Relaxed point defects in CdBeSe2 (I-42d)

Each is one defect in a periodic cell, named by the atoms that it adds and removes. Nearby atoms may have rearranged, and its site needn't be the most stable one. Unless it was free, the lattice is the bulk crystal's, which may come from another functional.

P in place of one Se atom (Be12Cd12PSe23, charge +3), loosely relaxed in r2SCAN:
48
Lattice="2.8651 -8.5953 -5.4013 2.8651 8.5953 -5.4013 8.5953 -2.8651 5.4013" pbc="T T T"
Cd 6.005 -2.729 -8.227
Be 8.932 -0.413 -7.673
Se 4.434 1.102 -6.825
Se 4.199 -4.41 -6.694
Se 7.226 -1.127 -6.62
Be 5.894 -5.699 -5.673
Cd 2.936 2.819 -5.479
Be 5.735 5.663 -5.369
Be 5.757 0.05 -5.348
Cd 8.576 -2.969 -5.22
Be 11.511 0.049 -5.225
P 3.818 -6.122 -5.125
Se 4.685 4.22 -4.05
Se 6.699 -4.447 -4.021
Se 10.434 -1.472 -4.041
Se 4.657 -1.406 -4.042
Se 6.902 1.432 -4.031
Se 12.465 -4.493 -3.847
Cd 8.309 5.439 -2.945
Cd 8.623 -5.715 -2.707
Cd 2.832 -5.57 -2.733
Be 5.683 -2.882 -2.701
Cd 2.847 0.015 -2.745
Cd 8.646 -0.029 -2.687
Be 5.803 2.819 -2.687
Be 11.484 -2.831 -2.634
Be 11.401 2.899 -2.628
Se 9.952 -3.865 -1.37
Se 1.512 -1.796 -1.355
Se 7.144 -1.779 -1.396
Se 4.344 1.713 -1.432
Se 7.312 -7.56 -1.309
Se 4.333 -3.988 -1.298
Se 10.029 1.762 -1.295
Se 7.142 3.902 -1.229
Se 10.508 -9.597 -0.967
Cd 11.045 5.136 -0.255
Cd 5.806 -5.786 0.006
Be 8.548 -2.788 -0.004
Cd 5.749 -0.042 -0.048
Cd 11.294 -5.471 0.143
Be 8.567 2.723 0.067
Se 3.915 -1.373 1.341
Se 9.726 -1.393 1.321
Se 9.596 -7.024 1.412
Se 7.506 -4.235 1.398
Se 7.436 1.339 1.391
Be 8.689 0.028 2.627

P in place of one Se atom (Be12Cd12PSe23, atomic moments summing to 0.6 μB), relaxed in r2SCAN:
48
Lattice="2.8651 -8.5953 -5.4013 2.8651 8.5953 -5.4013 8.5953 -2.8651 5.4013" pbc="T T T"
Cd 5.721 -2.851 -8.101
Se 4.308 -4.639 -6.757
Se 4.304 1.079 -6.757
Se 7.168 -1.093 -6.743
Be 5.719 -5.785 -5.384
Cd 2.866 -2.884 -5.405
Cd 8.591 -2.871 -5.393
Be 5.726 -0.021 -5.399
Cd 2.876 2.871 -5.415
Cd 8.591 2.869 -5.39
Be 5.705 5.723 -5.425
Cd 2.91 -8.466 -5.28
P 4.774 -7.196 -4.069
Se 12.565 -4.283 -4.073
Se 6.814 1.429 -4.052
Se 4.63 4.306 -4.058
Se 6.821 -4.31 -4.045
Se 4.627 -1.444 -4.045
Se 10.367 -1.439 -4.045
Cd 2.894 -5.851 -2.803
Be 5.716 -8.54 -2.677
Cd 8.595 -5.731 -2.694
Be 5.723 -2.883 -2.705
Be 11.462 -2.882 -2.706
Cd 2.86 0.008 -2.707
Cd 8.589 -0.004 -2.702
Be 5.728 2.875 -2.714
Be 11.464 2.88 -2.68
Se 10.027 -9.679 -1.358
Se 4.271 -4.007 -1.4
Se 4.308 1.77 -1.366
Se 10.025 1.773 -1.357
Se 7.164 3.975 -1.364
Se 7.179 -7.492 -1.324
Se 10.034 -3.965 -1.347
Se 7.154 -1.779 -1.349
Se 1.41 -1.72 -1.317
Be 8.601 -8.595 0.007
Be 8.597 -2.87 -0.008
Cd 5.738 0.01 -0.009
Be 8.598 2.875 -0.01
Se 7.503 -4.293 1.349
Se 3.941 -1.417 1.318
Se 9.69 -1.424 1.335
Se 7.502 1.446 1.342
Se 9.702 -7.172 1.373
Cd 5.73 -2.846 2.701
Be 8.597 0.013 2.696

P in place of one Se atom (Be12Cd12PSe23, charge +2, atomic moments summing to 0.6 μB), loosely relaxed in r2SCAN:
48
Lattice="2.8651 -8.5953 -5.4013 2.8651 8.5953 -5.4013 8.5953 -2.8651 5.4013" pbc="T T T"
Cd 5.751 -2.84 -8.132
Cd 5.76 2.846 -8.021
Se 4.254 -4.612 -6.883
Se 7.146 -1.009 -6.806
Se 4.317 1.06 -6.74
Be 5.611 -5.864 -5.737
Cd 8.879 -2.578 -5.696
Be 5.733 -0.012 -5.358
Be 11.52 0.019 -5.277
Cd 8.598 2.88 -5.314
Be 5.682 5.796 -5.31
Se 4.685 -1.549 -4.096
Se 4.619 4.316 -4.051
Se 12.526 -4.309 -4.04
Se 10.397 -1.399 -3.967
Se 6.818 1.424 -4.037
P 5.054 -6.709 -3.847
Se 6.431 -4.837 -3.846
Cd 2.878 -0.053 -2.843
Cd 8.694 -5.836 -2.652
Be 11.459 -2.884 -2.676
Cd 8.56 0.013 -2.661
Be 5.706 2.876 -2.745
Be 11.475 2.886 -2.66
Be 5.82 -8.419 -2.583
Be 5.591 -2.937 -2.604
Se 4.298 1.703 -1.48
Se 10.026 -9.624 -1.357
Se 10.016 -3.984 -1.375
Se 7.156 -1.87 -1.427
Se 10.024 1.793 -1.354
Se 7.142 3.974 -1.374
Se 1.465 -1.712 -1.333
Se 7.239 -7.482 -1.191
Se 4.238 -3.936 -1.204
Cd 11.237 5.606 -0.227
Cd 5.726 -0.05 -0.108
Cd 11.447 -5.764 -0.027
Be 8.578 -2.895 -0.023
Cd 11.466 0.025 -0.027
Be 8.578 2.866 -0.012
Se 7.476 1.388 1.249
Se 9.691 -1.451 1.275
Se 9.756 -7.154 1.428
Se 7.523 -4.283 1.382
Se 3.917 -1.299 1.372
Be 8.595 -0.006 2.602
Cd 5.725 -2.816 2.653

P in place of one Se atom (Be24Cd24PSe47, charge -1), relaxed in r2SCAN:
96
Lattice="-8.5953 -8.5953 -5.4013 8.5953 -8.5953 -5.4013 5.7302 -5.7302 10.8026" pbc="T T T"
Cd 0.147 -17.087 -10.679
Cd 0.149 -14.436 -8.23
Se 1.434 -18.275 -6.753
Se -4.291 -12.556 -6.754
Se 1.412 -12.543 -6.76
Cd 2.855 -14.319 -5.453
Cd -2.838 -14.33 -5.43
Be -5.732 -11.457 -5.413
Be 0.005 -11.46 -5.405
Be 5.74 -11.451 -5.395
Cd 2.875 -8.601 -5.397
Se 4.64 -18.626 -4.054
Se 1.1 -15.755 -4.055
Se 4.634 -12.899 -4.06
Se -4.644 -10.034 -4.05
Se 6.844 -10.002 -4.084
P -6.753 -7.166 -4.055
Se -1.107 -7.165 -4.053
Se 4.642 -7.162 -4.054
Se -1.089 -12.89 -4.047
Se 1.093 -10.021 -4.046
Be -5.777 -8.522 -2.76
Cd 2.869 -17.192 -2.711
Be 0.006 -14.327 -2.703
Be 5.731 -14.324 -2.701
Cd -2.877 -11.454 -2.719
Cd 2.87 -11.462 -2.711
Cd 8.591 -11.42 -2.719
Be -0.005 -8.59 -2.7
Be 5.752 -8.599 -2.705
Cd -2.899 -5.736 -2.7
Cd 2.877 -5.728 -2.709
Se 7.173 -13.225 -1.362
Se 4.299 -9.686 -1.356
Se 1.434 -7.496 -1.352
Se 7.178 -7.497 -1.365
Se -1.44 -3.962 -1.357
Se 4.31 -21.159 -1.337
Se -1.426 -15.422 -1.349
Se 4.31 -15.431 -1.346
Se 1.439 -13.233 -1.35
Se -1.43 -9.693 -1.347
Se -4.291 -7.517 -1.341
Be 2.887 -20.052 -0.001
Cd 0.007 -17.195 0.007
Cd 5.722 -17.236 0.012
Be -2.862 -14.326 0.001
Be 2.872 -14.335 -0.003
Be 8.596 -14.325 -0.002
Cd -0.005 -11.47 0.009
Cd 5.739 -11.457 -0.012
Cd 11.449 -11.447 -0.012
Be -2.862 -8.591 0.004
Be 2.869 -8.592 -0.003
Be 8.592 -8.592 -0.011
Cd -0.001 -5.719 -0.001
Se 7.497 -15.762 1.34
Se 3.972 -12.897 1.34
Se 1.775 -10.026 1.345
Se 3.966 -7.154 1.345
Se 3.979 -18.653 1.384
Se 1.773 -15.755 1.357
Se -1.767 -12.903 1.359
Se 9.696 -12.901 1.355
Se 7.503 -10.028 1.352
Se -1.76 -7.161 1.356
Se 1.77 -4.293 1.353
Be 2.878 -17.203 2.693
Be 8.59 -17.195 2.708
Cd -0.007 -14.34 2.749
Cd 5.732 -14.34 2.699
Cd 11.486 -14.323 2.722
Be -2.873 -11.467 2.711
Be 2.871 -11.467 2.692
Be 8.598 -11.465 2.7
Cd -0.008 -8.615 2.718
Cd 5.73 -8.594 2.697
Be 2.865 -5.727 2.7
Se 1.441 -12.541 4.035
Se 4.297 -10.366 4.049
Se 10.031 -10.369 4.049
Se 1.434 -6.826 4.048
Se 4.293 -16.096 4.055
Se 10.033 -16.099 4.05
Se 7.164 -12.562 4.052
Se -1.431 -10.384 4.052
Se 4.298 -4.636 4.054
Cd 2.831 -14.324 5.392
Be 5.725 -11.468 5.4
Cd 2.851 -8.605 5.421
Be -0.049 -11.537 5.455
Se 6.824 -10.037 6.747
Se 4.642 -7.168 6.745
Se 1.083 -10.025 6.752
Be 5.733 -8.6 8.104
Se 7.143 -7.519 9.458

P in place of one Se atom (Be24Cd24PSe47, charge +1), relaxed in r2SCAN:
96
Lattice="-8.5953 -8.5953 -5.4013 8.5953 -8.5953 -5.4013 5.7302 -5.7302 10.8026" pbc="T T T"
Cd 0.077 -17.138 -10.7
Cd -0.23 -14.166 -7.891
Se 1.467 -12.579 -6.756
Se -4.32 -12.468 -6.726
Se 1.4 -18.313 -6.642
Be 5.733 -11.459 -5.404
Be 0.012 -11.434 -5.417
Cd 2.874 -14.302 -5.299
Se -4.994 -9.552 -4.286
P -6.404 -7.629 -4.235
Se -1.089 -12.91 -4.108
Se 1.095 -10.027 -4.056
Se 6.818 -10.003 -4.068
Se 4.659 -18.633 -3.989
Se 1.082 -15.756 -4.02
Se 4.663 -12.872 -4.015
Se -1.097 -7.146 -4.048
Se 4.611 -7.14 -4.037
Cd 2.863 -17.194 -2.674
Be -0.005 -14.323 -2.694
Be 5.752 -14.327 -2.681
Cd 2.872 -11.444 -2.688
Cd 8.57 -11.428 -2.703
Be 0.015 -8.571 -2.723
Be 5.704 -8.596 -2.726
Cd -2.879 -5.745 -2.676
Cd 2.85 -5.672 -2.697
Cd -2.648 -11.601 -2.485
Be -5.822 -8.466 -2.383
Se -1.456 -15.394 -1.358
Se 4.314 -15.426 -1.351
Se 1.424 -13.218 -1.361
Se 1.425 -7.469 -1.362
Se -1.447 -3.967 -1.355
Se 4.306 -21.185 -1.306
Se 7.182 -13.223 -1.344
Se 4.294 -9.664 -1.349
Se -1.431 -9.643 -1.338
Se 7.15 -7.528 -1.338
Se -4.27 -7.471 -1.222
Be 2.712 -2.772 -0.108
Cd 5.766 -17.212 -0.04
Be 2.871 -14.32 -0.026
Be 8.609 -14.325 -0.002
Cd 0.017 -11.452 0.027
Cd 5.742 -11.444 -0.027
Be 2.849 -8.566 -0.019
Cd -0.004 -5.71 0.016
Cd 5.665 -5.721 -0.017
Cd 11.456 -11.458 0.106
Be -2.854 -8.592 0.09
Be 8.581 -8.603 0.069
Se 3.926 -18.589 1.311
Se 7.518 -15.783 1.329
Se 1.764 -15.747 1.313
Se -1.798 -12.883 1.328
Se 3.982 -12.891 1.301
Se 1.776 -10 1.334
Se 3.937 -7.142 1.347
Se 1.766 -4.218 1.33
Se 9.682 -12.916 1.386
Se 7.474 -10.025 1.38
Se -1.727 -7.177 1.402
Be 2.911 -11.44 2.629
Be 2.835 -17.152 2.679
Be 8.618 -17.218 2.659
Cd -0.029 -14.338 2.65
Cd 5.746 -14.326 2.652
Cd 11.465 -14.346 2.735
Be -2.86 -11.494 2.75
Be 8.583 -11.469 2.711
Cd 5.707 -8.578 2.71
Be 2.833 -5.697 2.66
Cd -0.006 -8.663 2.774
Se 1.492 -12.565 3.915
Se 4.311 -16.098 4.026
Se 7.15 -12.568 4.044
Se 4.293 -10.367 4.032
Se 1.429 -6.808 4.029
Se 4.246 -4.593 4.04
Se 10.012 -16.124 4.05
Se -1.404 -10.481 4.127
Se 10.018 -10.376 4.052
Cd 2.943 -14.259 5.303
Cd 8.6 -14.322 5.386
Be 0.121 -11.654 5.395
Be 5.727 -11.459 5.382
Be 11.442 -11.483 5.394
Cd 2.82 -8.623 5.368
Cd 8.58 -8.587 5.378
Be 5.701 -5.725 5.392
Se 1.087 -10.1 6.737
Se 6.805 -10.02 6.718
Se 4.581 -7.163 6.7
Be 5.665 -8.607 8.038
Se 7.052 -7.483 9.344
